Relaxed structures: F-43m BeSe(100) on C2/c BiVO4(010)

2 cells of BeSe(100) on 1 of BiVO4(010), with [001] along [001]; the film is strained by −0.7% and −0.9% in the plane and +0.7% along its normal. The learned potential PET-MAD placed the film on the substrate, for up to three pairs of terminations. DFT then relaxed up to 6 Å on each side of the interface, with the rest of the substrate held and the rest of the film rigid, and the same atoms of each slab alone.

The interface (14 Be, 8 Bi, 32 O, 14 Se and 8 V atoms), relaxed in r2SCAN+rVV10:
76
Lattice="5.1104 0 0 0.0016 5.1177 0 0 0 53.76" pbc="T T F"
O 2.406 1.825 7.075
O 0.123 3.327 7.104
V 1.275 2.559 8.03
Bi 3.843 5.098 8.062
O 0.452 1.229 8.916
O 2.111 3.873 8.928
O 3.075 1.259 9.873
O 4.592 3.86 9.874
Bi 1.28 0.001 10.776
V 3.83 2.558 10.773
O 5.068 1.871 11.713
O 2.597 3.245 11.718
O 2.556 0.724 12.805
O 0.001 4.394 12.805
V 3.833 0 13.721
Bi 1.278 2.559 13.726
O 4.546 1.271 14.642
O 3.121 3.847 14.642
O 1.991 1.271 15.71
O 0.566 3.847 15.71
V 1.278 0 16.632
Bi 3.834 2.559 16.627
O 0.001 0.724 17.548
O 2.556 4.394 17.548
O 2.555 1.835 18.587
O 0.001 3.282 18.587
Bi 3.833 0 19.508
V 1.278 2.559 19.503
O 0.565 1.288 20.424
O 1.992 3.83 20.424
O 3.12 1.288 21.492
O 4.547 3.829 21.492
Bi 1.278 0 22.409
V 3.834 2.559 22.414
O 0 1.835 23.33
O 2.557 3.282 23.33
O 2.542 0.722 24.376
O 0.015 4.396 24.377
V 3.833 0 25.279
Bi 1.278 2.559 25.273
O 4.523 1.275 26.197
O 3.143 3.844 26.197
O 1.951 1.287 27.33
O 0.605 3.833 27.328
V 1.276 0.001 28.232
Bi 3.832 2.559 28.22
O 4.975 0.699 29.022
O 2.689 4.419 29.023
Be 3.831 0.001 29.971
Se 2.538 1.424 30.972
Se 0.016 3.695 30.973
Be 1.276 0.001 32.2
Be 3.832 2.56 32.315
Se 0.008 1.255 33.562
Se 2.547 3.865 33.562
Be 1.277 2.56 34.848
Be 3.832 0.001 34.86
Se 2.554 1.281 36.15
Se 5.11 3.839 36.15
Be 1.276 0.001 37.448
Be 3.832 2.56 37.448
Se 5.109 1.281 38.745
Se 2.555 3.839 38.745
Be 3.832 0.001 40.043
Be 1.277 2.56 40.043
Se 2.554 1.281 41.341
Se 5.11 3.839 41.341
Be 1.276 0.002 42.624
Be 3.833 2.56 42.635
Se 0.004 1.276 43.92
Se 2.551 3.845 43.918
Be 3.831 0.002 45.236
Be 1.277 2.561 45.234
Se 2.676 1.405 46.579
Se 4.981 3.712 46.579
Be 1.282 5.109 46.664

The strained slab of F-43m BeSe(100) alone (14 Be and 14 Se atoms), relaxed in r2SCAN+rVV10:
28
Lattice="5.1104 0 0 0.0016 5.1177 0 0 0 30.24" pbc="T T F"
Be 3.835 0.009 7.202
Se 2.429 1.41 7.286
Se 0.124 3.717 7.286
Be 1.279 0.002 8.627
Be 3.835 2.561 8.628
Se 5.108 1.277 9.946
Se 2.564 3.846 9.946
Be 3.835 0.003 11.24
Be 1.281 2.562 11.229
Se 2.557 1.282 12.524
Se 0.003 3.841 12.524
Be 1.279 0.003 13.821
Be 3.835 2.562 13.821
Se 0.002 1.282 15.119
Se 2.558 3.841 15.119
Be 3.834 0.003 16.417
Be 1.28 2.562 16.417
Se 2.557 1.282 17.715
Se 0.003 3.841 17.715
Be 1.279 0.004 18.998
Be 3.836 2.561 19.008
Se 0.007 1.277 20.294
Se 2.553 3.847 20.292
Be 3.833 0.004 21.61
Be 1.28 2.563 21.608
Se 2.678 1.406 22.953
Se 4.984 3.713 22.953
Be 1.284 5.111 23.038

The interface (14 Be, 8 Bi, 32 O, 14 Se and 8 V atoms), relaxed in r2SCAN+rVV10:
76
Lattice="5.1104 0 0 0.0016 5.1177 0 0 0 53.76" pbc="T T F"
O 2.017 1.145 7.081
O 0.517 3.979 7.086
V 1.276 0.001 8.023
Bi 3.841 2.563 8.057
O 5.075 0.831 8.929
O 2.606 4.291 8.909
O 2.585 1.801 9.868
O 5.09 3.321 9.862
V 1.279 2.558 10.764
Bi 3.837 5.117 10.766
O 0.594 1.327 11.71
O 1.96 3.794 11.704
O 3.12 1.288 12.812
O 4.547 3.829 12.812
Bi 1.278 0 13.729
V 3.834 2.559 13.734
O 0 1.835 14.65
O 2.557 3.282 14.65
O 2.556 0.724 15.688
O 0.001 4.394 15.688
V 3.833 0 16.604
Bi 1.278 2.559 16.609
O 4.546 1.271 17.526
O 3.121 3.847 17.526
O 1.991 1.271 18.594
O 0.566 3.847 18.594
V 1.278 0 19.516
Bi 3.834 2.559 19.511
O 0.001 0.724 20.432
O 2.556 4.394 20.432
O 2.555 1.835 21.471
O 0.001 3.282 21.471
Bi 3.833 0 22.391
V 1.278 2.559 22.387
O 0.565 1.288 23.308
O 1.992 3.83 23.308
O 3.117 1.269 24.374
O 4.55 3.849 24.372
Bi 1.279 0.002 25.267
V 3.834 2.561 25.275
O 0.002 1.868 26.19
O 2.556 3.257 26.19
O 2.547 0.679 27.313
O 0.01 4.447 27.318
V 3.832 0.006 28.219
Bi 1.277 2.563 28.204
O 4.525 1.42 29.009
O 3.134 3.714 29.01
Be 3.83 2.567 29.959
Se 2.408 1.273 30.963
Se 0.14 3.863 30.962
Be 3.829 0.009 32.19
Be 1.274 2.568 32.305
Se 5.081 1.28 33.552
Se 2.577 3.857 33.553
Be 1.273 0.01 34.839
Be 3.829 2.569 34.85
Se 2.551 1.289 36.14
Se 5.107 3.848 36.14
Be 3.828 0.01 37.438
Be 1.274 2.569 37.438
Se 5.106 1.289 38.736
Se 2.552 3.848 38.736
Be 1.273 0.01 40.034
Be 3.829 2.569 40.034
Se 2.551 1.289 41.331
Se 5.107 3.848 41.331
Be 3.829 0.01 42.625
Be 1.273 2.567 42.615
Se 0.001 1.294 43.911
Se 2.547 3.842 43.908
Be 1.273 0.008 45.225
Be 3.828 2.568 45.227
Se 2.672 1.165 46.57
Se 4.978 3.976 46.57
Be 1.277 2.578 46.655

The interface (14 Be, 8 Bi, 32 O, 14 Se and 8 V atoms), relaxed in r2SCAN+rVV10:
76
Lattice="5.1104 0 0 0.0016 5.1177 0 0 0 53.76" pbc="T T F"
O 2.017 1.145 6.533
O 0.517 3.979 6.538
V 1.276 0.001 7.476
Bi 3.841 2.563 7.509
O 5.075 0.831 8.382
O 2.606 4.291 8.362
O 2.585 1.801 9.321
O 5.09 3.321 9.314
V 1.279 2.558 10.216
Bi 3.837 5.117 10.219
O 0.594 1.327 11.162
O 1.96 3.794 11.156
O 3.12 1.288 12.264
O 4.547 3.829 12.264
Bi 1.278 0 13.181
V 3.834 2.559 13.186
O 0 1.835 14.102
O 2.557 3.282 14.102
O 2.556 0.724 15.141
O 0.001 4.394 15.141
V 3.833 0 16.057
Bi 1.278 2.559 16.062
O 4.546 1.271 16.979
O 3.121 3.847 16.979
O 1.991 1.271 18.047
O 0.566 3.847 18.047
V 1.278 0 18.968
Bi 3.834 2.559 18.963
O 0.001 0.724 19.884
O 2.556 4.394 19.884
O 2.555 1.835 20.923
O 0.001 3.282 20.923
Bi 3.833 0 21.844
V 1.278 2.559 21.839
O 0.565 1.288 22.761
O 1.992 3.83 22.761
O 4.558 3.741 23.762
O 3.112 1.158 23.876
Bi 1.32 0.061 24.741
V 3.835 2.539 24.71
O 2.514 3.292 25.51
O 5.046 1.911 25.739
O 2.278 0.744 26.751
O 4.568 4.447 26.976
Bi 1.455 2.65 27.559
V 3.575 0.224 27.939
O 3.313 2.022 28.59
O 2.828 4.373 29.17
Se 0.404 0.873 29.338
Be 3.957 2.182 30.028
Be 1.865 4.785 30.356
Se 0.317 3.553 31.48
Se 2.903 1.08 31.659
Be 4.229 4.873 32.849
Be 1.564 2.332 32.873
Se 2.898 3.607 34.14
Se 0.343 1.035 34.175
Be 4.176 2.321 35.449
Be 1.621 4.88 35.449
Se 2.898 1.042 36.747
Se 0.343 3.6 36.747
Be 1.621 2.321 38.045
Be 4.177 4.88 38.045
Se 0.343 1.042 39.342
Se 2.899 3.6 39.342
Be 4.176 2.321 40.64
Be 1.621 4.88 40.64
Se 2.898 1.042 41.938
Se 0.344 3.6 41.915
Be 1.602 2.34 43.216
Be 4.195 4.861 43.215
Se 0.342 1.041 44.52
Se 2.899 3.601 44.522
Be 1.949 0.092 45.694
Be 3.844 1.989 45.693
Se 2.89 1.048 47.249

The strained slab of F-43m BeSe(100) alone (14 Be and 14 Se atoms), relaxed in r2SCAN+rVV10:
28
Lattice="5.1104 0 0 0.0016 5.1177 0 0 0 32" pbc="T T F"
Se 0.336 1.038 6.782
Be 1.29 0.083 8.324
Be 4.493 1.993 8.324
Se 2.892 1.037 9.511
Se 0.338 3.596 9.51
Be 1.631 2.333 10.824
Be 4.151 4.855 10.823
Se 0.335 1.035 12.104
Se 2.891 3.594 12.124
Be 4.166 2.312 13.405
Be 1.612 4.871 13.405
Se 2.888 1.033 14.703
Se 0.334 3.592 14.703
Be 1.611 2.312 16
Be 4.167 4.871 16
Se 0.333 1.033 17.298
Se 2.889 3.592 17.298
Be 4.166 2.312 18.596
Be 1.612 4.871 18.596
Se 2.888 1.034 19.893
Se 0.335 3.591 19.871
Be 1.592 2.331 21.171
Be 4.185 4.852 21.17
Se 0.333 1.032 22.476
Se 2.889 3.592 22.478
Be 1.94 0.083 23.65
Be 3.834 1.98 23.649
Se 2.881 1.039 25.205
